Relaxed crystal structures

LaAl3O6 (C2/c), relaxed in HSE06:
{"group": "C2/c", "cell": {"a": 10.82, "b": 8.896, "c": 6.217, "beta": 119.07}, "sites": [["La", "4e", 0, 0.1861, 0.25], ["Al", "4e", 0, 0.808, 0.25], ["Al", "8f", 0.2049, 0.4403, 0.1752], ["O", "8f", 0.1023, 0.2841, 0.0223], ["O", "8f", 0.1095, 0.0818, 0.6799], ["O", "8f", 0.1733, 0.4303, 0.4353]]}
